Relaxed structures: P63/mmc Os(0001) on P42/mnm MoO2(101)

4 cells of Os(0001) on 1 of MoO2(101), with [1-100] along [010]; the film is strained by +3.9% and +2.8% in the plane and −1.4% along its normal. The learned potential PET-MAD placed the film on the substrate, for up to three pairs of terminations. DFT then relaxed up to 6 Å on each side of the interface, with the rest of the substrate held and the rest of the film rigid, and the same atoms of each slab alone.

The strained slab of P63/mmc Os(0001) alone (Os24), relaxed in r2SCAN+rVV10:
24
Lattice="4.912 0 0 0 5.6079 0 0 0 24" pbc="T T F"
Os 3.81 1.024 6.783
Os 1.353 2.428 6.783
Os 3.809 3.829 6.783
Os 1.353 5.231 6.783
Os 2.172 1.025 8.803
Os 4.628 2.427 8.803
Os 2.172 3.829 8.803
Os 4.628 5.231 8.803
Os 3.803 1.025 10.921
Os 1.347 2.427 10.921
Os 3.803 3.829 10.921
Os 1.347 5.231 10.921
Os 2.167 1.025 13.062
Os 4.623 2.427 13.062
Os 2.167 3.829 13.062
Os 4.623 5.231 13.062
Os 3.803 1.026 15.206
Os 1.347 2.428 15.206
Os 3.803 3.83 15.206
Os 1.347 5.232 15.206
Os 2.175 1.026 17.249
Os 4.631 2.428 17.249
Os 2.175 3.83 17.249
Os 4.631 5.232 17.249
